Relaxed point defects in Ag4BeGe2S7 (Cc)

Each is one defect in a periodic cell, named by the atoms that it adds and removes. Nearby atoms may have rearranged, and its site needn't be the most stable one. Unless it was free, the lattice is the bulk crystal's, which may come from another functional.

One interstitial S atom (Ag24Be6Ge12S43, charge -1, atomic moments summing to 0.8 μB), loosely relaxed in r2SCAN:
85
Lattice="-0.7692 0 10.2696 8.6818 -9.8318 0.0386 8.6818 9.8318 0.0386" pbc="T T T"
Ag 8.676 -8.769 0.126
Ag 8.567 -2.233 0.15
S 2.845 -2.161 0.308
S 11.6 -5.555 0.506
S 11.786 0.804 0.49
Ag 4.171 -4.169 0.822
Ag 3.929 1.984 1
S 6.732 -7.378 1.41
Ag 12.623 -1.426 1.382
S 6.742 -0.966 1.501
S 10.939 4.117 1.512
S 7.838 4.366 1.636
S 5.712 6.414 1.577
Be 7.289 -5.355 1.736
Be 7.545 2.335 1.683
Be 7.198 7.896 1.727
S 1.796 0.93 1.826
S 10.415 -2.378 1.873
Ge 2.15 -1.201 2.142
Ge 11.073 2.049 2.149
Ge 10.908 -4.477 2.285
S 5.7 -4.369 2.717
S 5.69 2.294 2.693
S 14.483 -0.805 2.919
S 9.073 1.344 2.903
S 8.985 -5.381 3.027
Ge 5.937 4.563 3.017
S 8.951 7.654 2.966
Ge 5.907 -2.16 3.097
Ge 14.664 1.374 3.259
Ag 9.557 5.098 3.449
Ag 9.281 -1.087 3.741
S 3.859 -1.343 3.764
Ag 9.553 -7.724 3.866
S 12.608 2.055 3.918
S 12.467 -4.676 3.972
Ag 4.681 0.967 4.63
Ag 13.187 -2.327 4.744
Ag 4.668 -5.428 4.814
S 7.257 -2.003 4.916
S 7.239 4.786 4.895
S 7.397 -8.403 4.964
Ag 8.411 2.572 5.023
Ag 8.239 8.802 5.149
Ag 8.331 -4.277 5.197
S 11.157 5.427 5.363
S 11.125 -1.114 5.497
S 2.65 2.121 5.555
Ag 3.426 -2.195 6.164
Ag 12.104 1.058 6.259
Ag 3.445 4.367 6.384
S 6.418 0.84 6.473
S 6.298 7.441 6.548
S 6.433 -5.683 6.551
Be 6.891 -1.21 6.844
Be 6.883 5.366 6.845
Be 6.961 -7.749 6.911
S 1.353 -1.002 6.9
S 10.031 2.297 6.929
S 10.053 -4.282 7.009
Ge 10.496 4.423 7.178
Ge 10.479 -2.161 7.293
Ge 1.854 1.088 7.293
S 5.279 -2.29 7.773
S 13.993 1.016 7.818
S 5.399 4.198 7.84
S 8.665 5.383 8.053
S 8.678 -7.764 8.182
Ge 5.564 -4.483 8.221
S 8.593 -1.289 8.16
Ge 5.62 1.97 8.214
Ge 14.153 -1.193 8.288
S 12.216 4.484 8.824
S 12.136 -2.014 8.941
S 3.583 1.143 8.898
Ag 8.927 7.795 8.934
Ag 9.269 1.016 8.969
Ag 9.075 -5.351 9.061
Ag 4.263 5.228 9.735
Ag 8.544 3.677 9.845
Ag 4.318 -1.224 9.948
S 6.942 1.515 9.947
Ag 12.896 2.182 9.864
S 6.894 -4.617 10.026
S 6.846 8.589 10.038

One interstitial Ag atom (Ag25Be6Ge12S42, charge +1), loosely relaxed in r2SCAN:
85
Lattice="-0.7692 0 10.2696 8.6818 -9.8318 0.0386 8.6818 9.8318 0.0386" pbc="T T T"
Ag 8.663 -8.735 0.123
Ag 8.623 -2.253 0.077
Ag 8.671 4.359 0.071
S 2.935 -2.201 0.327
S 11.657 1.101 0.288
S 11.644 -5.446 0.378
Ag 3.908 -4.417 1.035
Ag 12.538 -1.13 1.073
Ag 3.751 2.138 1.161
S 6.777 5.813 1.249
S 6.772 -7.402 1.387
S 6.726 -0.833 1.401
Be 7.353 -5.348 1.705
Be 7.351 1.243 1.673
Be 7.307 7.85 1.662
S 10.454 -2.272 1.794
S 10.495 4.257 1.79
S 1.759 0.929 1.858
Ge 10.883 -4.38 2.112
Ge 2.205 -1.185 2.108
Ge 10.949 2.138 2.053
S 5.768 2.429 2.497
S 5.769 -4.289 2.623
S 14.401 -0.953 2.66
S 9.093 1.154 2.898
Ge 5.954 4.652 2.943
S 9.058 -5.346 2.996
S 8.992 7.756 2.976
Ge 5.928 -2.086 3.082
Ge 14.626 1.243 3.129
S 12.625 -4.455 3.737
S 3.822 -1.557 3.763
Ag 9.422 -1.244 3.84
S 12.593 2.047 3.753
Ag 9.492 5.396 3.787
Ag 9.422 -7.729 3.863
Ag 4.658 -5.473 4.638
Ag 13.358 -2.148 4.693
Ag 8.923 2.692 4.824
S 7.275 4.683 4.824
S 7.291 -8.502 4.888
S 7.278 -1.937 4.88
Ag 6.088 2.251 4.929
Ag 8.34 -4.253 5.195
Ag 8.254 8.802 5.167
Ag 4.14 0.28 5.313
S 11.259 -1.076 5.495
S 2.548 2.165 5.537
S 11.268 5.461 5.551
Ag 3.609 4.379 6.012
Ag 12.17 1.168 6.162
S 6.376 -5.679 6.498
Ag 3.323 -2.212 6.526
S 6.369 7.42 6.522
S 6.215 0.722 6.743
Be 6.901 -7.737 6.84
S 10.198 -4.277 6.883
Be 6.936 -1.364 6.883
S 1.319 -0.901 6.942
S 10.089 2.301 6.943
Be 6.923 5.371 6.868
Ge 10.553 -2.158 7.243
Ge 1.751 1.211 7.334
Ge 10.534 4.408 7.311
S 13.999 1.013 7.783
S 5.321 4.257 7.779
S 5.356 -2.348 7.857
S 8.657 -1.288 8.108
S 8.643 5.339 8.115
S 8.574 -7.696 8.186
Ge 5.569 -4.556 8.253
Ge 14.234 -1.18 8.251
Ge 5.465 2.075 8.373
Ag 9.109 -5.272 8.887
S 12.206 -1.969 8.92
Ag 9.03 1.108 8.884
S 3.433 1.303 9.021
S 12.212 4.503 8.96
Ag 9.02 7.714 8.964
Ag 4.209 5.544 9.733
Ag 4.225 -1.036 9.828
Ag 13.003 2.182 9.835
S 6.962 -4.636 10.011
S 6.971 1.978 10.018
S 6.93 8.594 9.987

One interstitial Be atom (Ag24Be7Ge12S42, charge +2), loosely relaxed in r2SCAN:
85
Lattice="-0.7692 0 10.2696 8.6818 -9.8318 0.0386 8.6818 9.8318 0.0386" pbc="T T T"
S 3.021 -2.146 0.187
S 11.701 -5.471 0.411
S 11.578 1.218 0.378
Ag 3.955 -4.342 0.911
Ag 12.514 -1.034 1.063
Ag 3.753 2.055 1.081
S 6.776 -7.406 1.36
S 6.791 -0.858 1.376
S 6.767 5.656 1.411
Be 7.183 7.845 1.646
Be 7.325 -5.325 1.671
Be 7.266 1.207 1.713
S 10.482 -2.281 1.788
S 1.686 0.882 1.809
S 10.45 4.391 1.808
Be 8.79 5.67 1.868
Ge 2.304 -1.186 1.99
Ge 10.886 -4.395 2.117
Ge 10.84 2.148 2.187
S 5.725 -4.27 2.594
S 14.366 -0.943 2.695
S 5.655 2.232 2.656
S 9.049 7.524 2.716
S 9.031 -5.341 2.958
S 8.982 1.266 3.02
Ge 5.96 -2.072 3.063
Ge 14.598 1.274 3.103
Ge 5.855 4.413 3.133
S 3.906 -1.292 3.689
Ag 9.452 -7.702 3.836
S 12.572 -4.527 3.804
Ag 9.43 -1.196 3.787
S 12.556 2.107 3.78
Ag 9.453 5.21 4.147
Ag 4.767 -5.458 4.632
Ag 13.242 -2.204 4.639
Ag 4.578 0.992 4.694
S 7.296 -8.465 4.845
S 7.303 -1.94 4.853
S 7.253 4.553 4.89
Ag 8.315 -4.278 5.157
Ag 8.232 2.197 5.278
S 11.224 -1.05 5.512
S 2.578 2.233 5.483
S 11.391 5.484 5.532
Ag 7.973 8.935 5.648
Ag 3.519 -2.037 6.133
Ag 12.148 -5.351 6.24
Ag 12.158 1.186 6.167
S 6.418 -5.673 6.507
S 6.334 0.852 6.509
S 6.226 7.356 6.512
Be 6.925 -7.74 6.834
Be 6.921 -1.211 6.828
S 1.427 -0.941 6.838
Be 6.911 5.331 6.85
S 10.101 2.346 6.945
S 10.07 -4.216 6.953
Ge 1.828 1.176 7.226
Ge 10.48 -2.102 7.265
Ge 10.579 4.446 7.267
S 5.347 -2.289 7.748
S 14.001 1.006 7.782
S 5.357 4.257 7.777
S 8.696 5.459 8.027
S 8.639 -7.744 8.121
S 8.623 -1.166 8.114
Ge 5.59 -4.483 8.21
Ge 14.152 -1.198 8.245
Ge 5.516 2.049 8.22
Ag 9.014 1.223 8.907
S 3.496 1.28 8.907
S 12.252 4.498 8.91
Ag 9.024 7.877 8.912
Ag 9.115 -5.361 8.975
S 12.147 -1.964 8.96
Ag 4.198 5.504 9.625
Ag 4.367 -1.029 9.751
Ag 12.982 2.161 9.837
S 6.955 -4.596 9.988
S 6.876 1.948 10.022
Ag 8.333 3.978 9.965
S 6.865 8.49 9.967
Ag 7.881 -8.822 10.282
Ag 7.921 -2.254 10.295

One interstitial Be atom (Ag24Be7Ge12S42, charge +1, atomic moments summing to 0.7 μB), relaxed in r2SCAN:
85
Lattice="-0.7692 0 10.2696 8.6818 -9.8318 0.0386 8.6818 9.8318 0.0386" pbc="T T T"
Ag 8.668 -2.229 0.089
S 2.934 -2.146 0.259
S 11.716 -5.396 0.409
S 11.462 1.397 0.422
Ag 3.854 -4.405 0.95
Ag 3.652 2.077 0.977
Ag 12.484 -0.771 1.063
S 6.707 -0.887 1.35
S 6.867 -7.429 1.396
S 6.725 5.716 1.451
S 10.203 4.561 1.593
Be 7.327 -5.346 1.658
Be 7.161 1.19 1.716
Be 7.167 7.925 1.676
S 10.522 -2.197 1.784
S 1.673 0.927 1.891
Be 8.713 5.811 2.013
Ge 10.911 -4.315 2.121
Ge 2.268 -1.151 2.062
Ge 10.737 2.27 2.332
S 5.699 -4.299 2.569
S 5.557 2.288 2.587
S 14.356 -0.89 2.678
S 9.043 -5.263 2.941
S 8.983 7.664 2.86
Ge 5.932 -2.106 3.049
S 8.802 1.212 2.999
Ge 5.816 4.45 3.132
Ge 14.739 1.292 3.216
S 3.902 -1.308 3.728
S 12.546 -4.473 3.834
Ag 9.42 -1.157 3.791
S 12.764 2.092 3.829
Ag 9.512 -7.524 3.916
Ag 9.521 4.646 4.075
Ag 4.612 0.993 4.607
Ag 4.859 -5.479 4.678
Ag 13.267 -2.128 4.656
S 7.287 -1.965 4.839
S 7.474 -8.565 4.929
S 7.222 4.568 4.883
Ag 8.346 -4.262 5.167
Ag 8.118 8.631 5.219
Ag 8.211 2.163 5.265
S 11.388 5.42 5.445
S 11.211 -1.019 5.527
S 2.665 2.258 5.523
Ag 12.271 1.202 6.131
Ag 3.486 -2.118 6.168
Ag 12.179 -5.305 6.311
S 6.49 -5.703 6.542
S 6.314 0.825 6.49
S 6.26 7.383 6.526
Be 6.905 -1.236 6.814
S 1.405 -0.947 6.775
Be 6.927 5.348 6.844
Be 6.989 -7.79 6.852
S 10.139 2.317 6.878
S 10.087 -4.2 6.968
Ge 1.848 1.15 7.204
Ge 10.607 4.423 7.222
Ge 10.494 -2.083 7.283
S 5.342 -2.331 7.745
S 14.033 1.027 7.841
S 5.395 4.246 7.808
S 8.741 5.46 7.973
S 8.601 -1.206 8.12
S 8.688 -7.776 8.151
Ge 5.608 -4.525 8.223
Ge 5.511 2.013 8.213
Ge 14.177 -1.176 8.258
Ag 9.063 1.168 8.815
S 3.493 1.229 8.892
S 12.259 4.479 8.902
Ag 9.049 7.92 8.863
Ag 9.124 -5.391 8.975
S 12.153 -1.906 8.982
Ag 4.211 5.559 9.592
Ag 4.286 -1.114 9.728
Ag 8.219 3.845 9.76
S 6.977 -4.59 9.997
S 6.854 1.812 9.991
Ag 12.965 2.123 9.998
S 6.888 8.458 9.979
Ag 7.93 -8.875 10.306

One interstitial Ge atom (Ag24Be6Ge13S42, charge +2), relaxed in r2SCAN:
85
Lattice="-0.7692 0 10.2696 8.6818 -9.8318 0.0386 8.6818 9.8318 0.0386" pbc="T T T"
Ag 8.66 -2.204 0.086
Ag 8.643 4.306 0.096
S 11.592 -5.445 0.425
S 2.942 -2.2 0.362
S 11.67 1.107 0.406
Ge 9.123 -6.91 0.904
Ag 3.951 2.122 0.936
Ag 12.562 -1.144 1.065
Ag 12.53 5.37 1.062
S 6.637 -7.292 1.443
S 6.734 -0.843 1.394
S 6.734 5.703 1.396
S 1.855 0.903 1.728
Be 7.315 1.229 1.698
Be 7.301 7.761 1.737
Be 7.075 -5.184 1.771
S 10.457 -2.239 1.844
S 10.46 4.253 1.832
Ge 10.886 2.143 2.149
Ge 10.959 -4.306 2.192
Ge 2.22 -1.261 2.179
S 5.716 2.299 2.621
S 14.401 -0.971 2.69
S 5.595 -4.19 2.751
S 8.991 -5.331 2.925
S 9.02 1.204 2.978
S 9.003 7.747 3.045
Ge 5.91 -1.987 3.129
Ge 5.947 4.492 3.099
Ge 14.578 1.217 3.199
Ag 9.467 -7.807 3.759
S 12.599 -4.509 3.821
S 3.882 -1.202 3.818
S 12.563 2.006 3.845
Ag 9.414 5.311 3.841
Ag 9.443 -1.143 3.884
Ag 4.566 -5.547 4.749
Ag 13.328 -2.184 4.706
Ag 4.736 1.12 4.663
S 7.33 -8.486 4.878
S 7.308 -1.934 4.887
S 7.279 4.586 4.896
Ag 8.315 2.258 5.174
Ag 8.24 8.796 5.246
Ag 8.165 -4.297 5.275
S 2.612 2.199 5.389
S 11.274 -1.063 5.549
S 11.215 5.483 5.548
Ag 3.491 -2.139 6.195
Ag 3.487 4.427 6.181
Ag 12.169 1.179 6.293
S 6.346 -5.704 6.54
S 6.409 0.867 6.516
S 6.365 7.411 6.513
Be 6.919 -7.773 6.841
S 10.085 -4.236 6.897
Be 6.933 -1.199 6.857
S 1.417 -0.945 6.899
Be 6.904 5.345 6.853
S 10.071 2.303 6.965
Ge 1.902 1.163 7.158
Ge 10.513 -2.12 7.284
Ge 10.479 4.413 7.292
S 5.335 -2.269 7.8
S 14.065 0.97 7.846
S 5.325 4.266 7.784
S 8.718 -7.675 8.028
S 8.644 -1.212 8.142
S 8.609 5.32 8.148
Ge 5.499 -4.474 8.215
Ge 5.595 2.067 8.217
Ge 14.225 -1.246 8.268
S 3.55 1.257 8.833
Ag 9.021 -5.19 8.918
S 12.201 -2.039 8.944
S 12.191 4.536 8.944
Ag 9.086 7.679 8.884
Ag 9.083 1.18 8.98
Ag 4.238 -1.046 9.829
Ag -0.194 0.484 9.815
Ag 12.946 2.193 9.769
Ag 4.273 5.467 9.792
S 6.94 1.951 10.007
S 6.912 8.41 10.013
S 6.843 -4.548 10.064

One interstitial Ge atom (Ag24Be6Ge13S42, charge +1, atomic moments summing to 0.7 μB), loosely relaxed in r2SCAN:
85
Lattice="-0.7692 0 10.2696 8.6818 -9.8318 0.0386 8.6818 9.8318 0.0386" pbc="T T T"
Ag 8.716 -2.009 0.089
S 11.679 -5.366 0.369
S 2.956 -2.204 0.364
S 11.72 1.11 0.462
Ge 9.041 -6.903 0.89
Ag 3.833 2.164 0.975
Ag 12.624 -1.152 1.098
Ag 12.535 5.361 1.086
S 6.74 -7.118 1.31
S 6.711 -0.825 1.388
S 6.818 5.584 1.377
Be 7.13 -5.079 1.639
Be 7.287 1.229 1.705
S 1.8 0.889 1.776
S 10.46 4.243 1.826
Be 7.275 7.639 1.76
S 10.482 -2.219 1.854
Ge 10.988 -4.299 2.15
Ge 2.214 -1.268 2.179
Ge 10.912 2.141 2.218
S 5.68 2.269 2.612
S 5.643 -4.177 2.724
S 14.394 -1.247 2.773
S 9.019 -5.282 2.875
S 8.994 1.219 2.972
Ge 5.914 -1.983 3.125
Ge 14.543 1.098 3.121
Ge 5.94 4.457 3.085
S 9.015 7.715 3.05
Ag 9.362 -7.765 3.793
S 12.577 -4.6 3.815
S 3.89 -1.201 3.81
Ag 9.425 5.285 3.849
Ag 9.445 -1.118 3.881
S 12.481 1.992 3.902
Ag 4.596 -5.575 4.7
Ag 4.687 1.128 4.673
Ag 13.288 -2.324 4.781
S 7.274 -8.515 4.918
S 7.317 -1.932 4.881
S 7.276 4.57 4.885
Ag 8.163 -4.322 5.242
Ag 8.347 2.257 5.191
Ag 8.238 8.813 5.225
S 2.569 2.212 5.398
S 11.284 -1.092 5.542
S 11.244 5.469 5.532
Ag 3.452 -2.117 6.167
Ag 3.452 4.431 6.23
Ag 12.15 1.143 6.334
S 6.346 -5.704 6.538
S 6.394 0.889 6.5
S 6.377 7.4 6.531
Be 6.925 -7.797 6.84
Be 6.931 -1.17 6.833
Be 6.912 5.336 6.839
S 10.044 -4.241 6.929
S 1.394 -0.944 6.919
S 10.072 2.309 7.006
Ge 1.883 1.165 7.172
Ge 10.506 -2.127 7.284
Ge 10.512 4.421 7.288
S 5.315 -2.222 7.743
S 5.335 4.268 7.779
S 14.064 0.96 7.865
S 8.7 -7.697 8.065
S 8.657 -1.143 8.098
S 8.628 5.332 8.119
Ge 5.52 -4.421 8.186
Ge 5.578 2.067 8.215
Ge 14.226 -1.255 8.279
S 12.188 -2.023 8.949
S 3.532 1.278 8.852
S 12.211 4.579 8.938
Ag 9.074 7.675 8.919
Ag 8.996 -5.239 8.971
Ag 9.126 1.212 9.068
Ag 4.236 -1.043 9.794
Ag 12.965 2.234 9.778
Ag 4.347 5.523 9.785
Ag -0.216 0.46 9.857
S 6.888 -4.316 9.996
S 6.923 1.916 10.001
S 6.888 8.385 10.041
Ag 7.968 4.219 10.288

S in place of one Ag atom (Ag23Be6Ge12S43, charge +1), loosely relaxed in r2SCAN:
84
Lattice="-0.7692 0 10.2696 8.6818 -9.8318 0.0386 8.6818 9.8318 0.0386" pbc="T T T"
Ag 8.662 4.291 0.047
Ag 8.603 -2.203 0.051
S 2.99 -2.065 0.302
S 11.644 1.102 0.371
S 11.626 -5.892 0.608
Ag 3.823 -4.37 0.987
Ag 12.575 -1.125 1.028
S 6.749 -7.392 1.391
S 6.76 -0.83 1.357
S 6.736 5.719 1.368
Be 7.276 -5.31 1.701
S 10.55 -2.446 1.669
Be 7.381 1.233 1.665
S 3.264 2.226 1.727
Be 7.293 7.789 1.667
S 10.462 4.264 1.801
S 1.479 1.031 1.872
Ge 2.255 -1.124 2.096
Ge 10.913 2.153 2.133
Ge 10.899 -4.493 2.281
S 5.686 -4.231 2.609
S 5.874 2.367 2.639
S 14.395 -0.992 2.664
S 9.04 7.838 2.944
S 9.075 1.163 2.968
S 8.966 -5.297 3.057
Ge 5.962 -2.033 3.068
Ge 14.585 1.216 3.113
Ge 6.016 4.53 3.122
Ag 9.518 -1.269 3.686
S 3.93 -1.166 3.736
S 12.634 -4.532 3.841
S 12.581 2.029 3.799
Ag 9.483 5.437 3.8
Ag 9.268 -7.586 4.077
Ag 4.659 -5.483 4.626
Ag 4.75 1.161 4.591
Ag 13.356 -2.182 4.704
S 7.352 -1.954 4.839
S 15.887 1.234 4.947
S 7.373 4.672 4.901
Ag 8.297 2.268 5.143
Ag 8.277 8.751 5.212
Ag 8.244 -4.328 5.351
S 2.609 2.15 5.417
S 11.23 -1.171 5.524
S 11.286 5.484 5.509
Ag 3.546 -2.125 6.158
Ag 12.126 1.1 6.185
Ag 3.467 4.402 6.165
S 6.346 -5.728 6.523
S 6.398 0.853 6.491
S 6.37 7.41 6.527
Be 6.867 -7.804 6.841
Be 6.961 -1.216 6.812
S 1.449 -0.996 6.86
S 10.098 2.336 6.914
Be 6.952 5.358 6.864
S 10.097 -4.311 7.074
Ge 1.904 1.106 7.197
Ge 10.517 -2.176 7.32
Ge 10.53 4.442 7.263
S 5.351 4.242 7.74
S 5.382 -2.29 7.772
S 13.959 0.962 7.836
S 8.652 -7.815 8.031
S 8.658 -1.208 8.126
S 8.668 5.369 8.135
Ge 5.574 -4.495 8.231
Ge 5.539 2.031 8.194
Ge 14.22 -1.239 8.27
Ag 9.085 1.21 8.906
S 3.493 1.328 8.886
S 12.226 4.562 8.935
Ag 9.07 7.778 8.919
Ag 9.099 -5.526 9.025
S 12.233 -2.138 8.957
Ag 4.304 -0.96 9.726
Ag 12.939 2.245 9.84
Ag 4.25 5.296 9.797
S 6.97 -4.613 10.015
S 6.938 1.945 9.96
S 6.935 8.514 9.995
Ag 7.814 -8.743 10.208

S in place of one Be atom (Ag24Be5Ge12S43, charge -2), loosely relaxed in r2SCAN:
84
Lattice="-0.7692 0 10.2696 8.6818 -9.8318 0.0386 8.6818 9.8318 0.0386" pbc="T T T"
S 2.963 -2.254 0.284
S 11.641 1.125 0.345
S 11.808 -5.66 0.585
Ag 4.176 1.488 0.852
Ag 3.943 -4.495 1.007
Ag 12.547 -1.1 1.083
S 6.876 -7.466 1.339
S 6.81 -1.156 1.361
S 6.709 5.76 1.437
Be 7.378 -5.408 1.695
S 10.464 -2.313 1.656
S 10.504 4.222 1.717
Be 7.289 7.77 1.696
S 1.893 0.916 1.764
Ge 2.238 -1.219 2.06
Ge 10.984 -4.374 2.155
Ge 10.894 2.1 2.17
S 5.757 -4.508 2.662
S 14.423 -0.921 2.668
S 5.809 1.418 2.711
S 9.027 7.738 2.938
S 9.092 -5.323 2.985
Ge 5.975 -2.283 2.992
S 9.103 1.246 2.998
Ge 14.699 1.267 3.119
Ge 5.796 4.95 3.299
S 4.764 3.026 3.401
Ag 9.414 -1.154 3.638
S 3.827 -1.739 3.689
Ag 9.588 5.334 3.722
Ag 9.524 -7.725 3.756
S 12.687 2.026 3.772
S 12.479 -3.922 3.909
Ag 4.627 -5.537 4.742
S 7.317 -2.042 4.819
Ag 4.409 0.412 4.801
S 7.373 -8.458 4.873
Ag 13.437 -1.67 4.903
S 7.412 4.879 4.881
Ag 8.222 2.404 5.041
Ag 8.353 8.865 5.083
Ag 8.394 -4.304 5.213
S 11.118 -1.017 5.529
S 2.611 2.094 5.466
S 11.285 5.501 5.56
Ag 12.145 -5.397 6.015
Ag 12.175 1.194 6.178
Ag 3.472 -2.06 6.329
S 6.389 0.853 6.33
S 6.429 -5.69 6.498
S 6.439 7.505 6.576
Be 6.966 -1.201 6.746
Be 6.95 -7.744 6.847
Be 6.946 5.39 6.841
S 1.333 -0.981 6.908
S 10.05 2.331 6.89
S 10.124 -4.259 7.027
Ge 1.815 1.13 7.234
Ge 10.509 -2.124 7.296
Ge 10.506 4.418 7.275
S 5.318 4.308 7.647
S 5.414 -2.292 7.78
S 14.016 1.034 7.817
S 8.666 -7.702 8.116
S 8.638 -1.18 8.106
Ge 5.664 2.096 8.054
S 8.65 5.357 8.149
Ge 5.618 -4.504 8.211
Ge 14.226 -1.169 8.295
S 3.588 1.245 8.707
S 12.232 -2.046 8.94
Ag 8.977 1.271 8.941
S 12.262 4.531 8.891
Ag 9.011 7.767 8.977
Ag 9.289 -5.348 9.143
Ag 4.292 -1.059 9.84
Ag 4.292 5.379 9.776
S 6.727 1.814 9.92
Ag 12.96 2.244 9.899
S 6.993 -4.728 9.972
S 6.907 8.561 10.035
Ag 8.097 3.865 10.132
Ag 7.865 -2.329 10.225
Ag 8.044 -8.825 10.286

S in place of one Be atom (Ag24Be5Ge12S43, charge -4), loosely relaxed in r2SCAN:
84
Lattice="-0.7692 0 10.2696 8.6818 -9.8318 0.0386 8.6818 9.8318 0.0386" pbc="T T T"
Ag 8.552 -2.157 0.124
S 11.846 1.202 0.178
S 2.884 -2.255 0.296
S 11.586 -5.535 0.45
Ag 3.888 2.028 0.944
Ag 12.526 5.363 1.089
Ag 12.515 -1.027 1.156
S 6.927 -7.432 1.286
S 6.672 -0.936 1.343
S 6.721 5.695 1.45
Be 7.296 -5.368 1.654
S 1.779 0.889 1.653
S 10.447 4.144 1.703
Be 7.31 7.77 1.7
S 10.381 -2.257 1.873
Ge 10.882 -4.362 2.131
Ge 2.183 -1.213 2.078
Ge 11.248 2.136 2.061
S 5.701 -4.363 2.651
S 14.439 -0.931 2.719
S 5.524 2.456 2.672
S 9.01 -5.334 2.948
Ge 5.926 -2.12 2.971
S 8.14 1.6 3.025
S 9.03 7.702 3.016
Ge 14.88 1.256 3.102
Ge 5.789 4.558 3.148
S 10.032 0.886 3.376
Ag 9.619 -7.714 3.664
S 3.881 -1.327 3.702
S 12.936 2.153 3.714
Ag 9.402 5.18 3.713
S 12.503 -4.274 3.82
Ag 9.596 -1.64 4.152
Ag 4.564 1.039 4.498
S 7.539 -8.455 4.845
Ag 4.645 -5.424 4.792
Ag 13.378 -2.023 4.833
S 7.214 -1.859 4.829
S 7.238 4.704 4.869
Ag 8.32 -4.131 5.033
Ag 8.238 8.704 5.23
Ag 8.034 2.325 5.426
S 2.598 2.237 5.47
S 11.174 5.433 5.475
S 11.285 -1.076 5.895
Ag 3.408 -2.135 6.093
Ag 12.207 1.363 6.103
Ag 12.08 -5.274 6.154
S 6.512 -5.443 6.434
S 6.198 0.809 6.443
S 6.441 7.456 6.55
Be 7.021 -7.519 6.715
Be 6.834 -1.198 6.835
Be 6.885 5.463 6.776
S 9.941 -4.255 6.903
S 1.407 -0.922 6.922
S 10.025 2.313 6.953
Ge 1.844 1.196 7.222
Ge 10.45 4.423 7.276
Ge 10.416 -2.213 7.576
S 14.168 1.362 7.592
S 5.237 -2.25 7.747
S 5.299 4.302 7.664
S 8.674 -7.687 8.089
S 8.623 5.414 8.109
Ge 5.548 -4.433 8.18
S 8.488 -1.17 8.156
Ge 13.825 -1.1 8.233
Ge 5.575 2.1 8.151
S 3.508 1.293 8.824
S 12.199 4.607 8.879
Ag 8.908 7.889 8.947
Ag 9.069 -5.306 8.992
Ag 8.951 1.293 9.053
S 11.709 -2.479 9.324
Ag 13.197 2.255 9.67
Ag 4.172 -1.033 9.82
Ag 4.367 5.237 9.819
S 6.895 -4.568 9.981
S 6.713 1.881 9.978
S 6.771 8.437 10.045
Ag 7.958 -9.034 10.108
Ag 7.873 4.1 10.168

S in place of one Be atom (Ag24Be5Ge12S43, charge -1, atomic moments summing to 0.7 μB), loosely relaxed in r2SCAN:
84
Lattice="-0.7692 0 10.2696 8.6818 -9.8318 0.0386 8.6818 9.8318 0.0386" pbc="T T T"
S 2.963 -2.235 0.295
S 11.648 1.129 0.357
S 11.758 -5.583 0.515
Ag 4.018 1.658 0.806
Ag 3.919 -4.475 1.017
Ag 12.56 -1.093 1.084
S 6.867 -7.466 1.337
S 6.823 -1.147 1.39
S 6.714 5.771 1.418
Be 7.351 -5.415 1.696
S 10.468 -2.293 1.671
S 10.494 4.223 1.744
Be 7.3 7.787 1.694
S 1.861 0.905 1.815
Ge 10.937 -4.362 2.142
Ge 2.234 -1.235 2.086
Ge 10.908 2.104 2.181
S 5.842 1.402 2.643
S 5.735 -4.506 2.672
S 14.431 -0.928 2.67
S 9.076 -5.329 2.983
Ge 5.978 -2.295 3.011
S 9.123 1.214 2.994
S 9.025 7.718 2.956
Ge 14.698 1.263 3.12
S 4.73 2.986 3.1
Ge 5.79 4.977 3.261
S 3.857 -1.663 3.712
Ag 9.419 -1.181 3.674
Ag 9.519 -7.708 3.812
S 12.691 2.027 3.783
Ag 9.501 5.29 3.751
S 12.468 -3.976 3.91
Ag 4.63 -5.538 4.77
S 7.319 -2.048 4.834
Ag 4.514 0.468 4.826
S 7.371 -8.459 4.878
Ag 13.439 -1.707 4.885
S 7.325 4.747 4.876
Ag 8.351 2.355 5.06
Ag 8.354 8.867 5.093
Ag 8.396 -4.311 5.218
S 11.142 -1.024 5.527
S 2.663 2.099 5.459
S 11.254 5.474 5.534
Ag 12.142 -5.396 6.022
Ag 12.183 1.191 6.181
Ag 3.471 -2.113 6.303
S 6.44 0.866 6.36
S 6.432 -5.686 6.512
S 6.443 7.494 6.561
Be 6.955 -7.746 6.847
Be 6.969 -1.223 6.763
Be 6.922 5.39 6.839
S 1.363 -0.977 6.895
S 10.071 2.316 6.947
S 10.135 -4.255 7.023
Ge 1.844 1.129 7.228
Ge 10.527 -2.12 7.297
Ge 10.506 4.418 7.279
S 5.302 4.312 7.664
S 5.396 -2.283 7.783
S 14.029 1.033 7.818
S 8.691 -7.71 8.105
S 8.644 -1.193 8.109
Ge 5.679 2.111 8.079
S 8.639 5.358 8.128
Ge 5.598 -4.495 8.212
Ge 14.246 -1.168 8.288
S 3.631 1.195 8.707
S 12.244 -2.026 8.941
S 12.246 4.545 8.898
Ag 8.967 1.234 8.976
Ag 9.03 7.764 8.959
Ag 9.199 -5.334 9.09
Ag 4.293 5.421 9.771
Ag 4.312 -1.077 9.885
Ag 12.955 2.251 9.884
S 6.956 -4.697 9.988
S 6.722 1.832 9.957
S 6.93 8.564 10.028
Ag 8.146 3.86 10.113
Ag 7.873 -2.325 10.232
Ag 8.041 -8.798 10.295
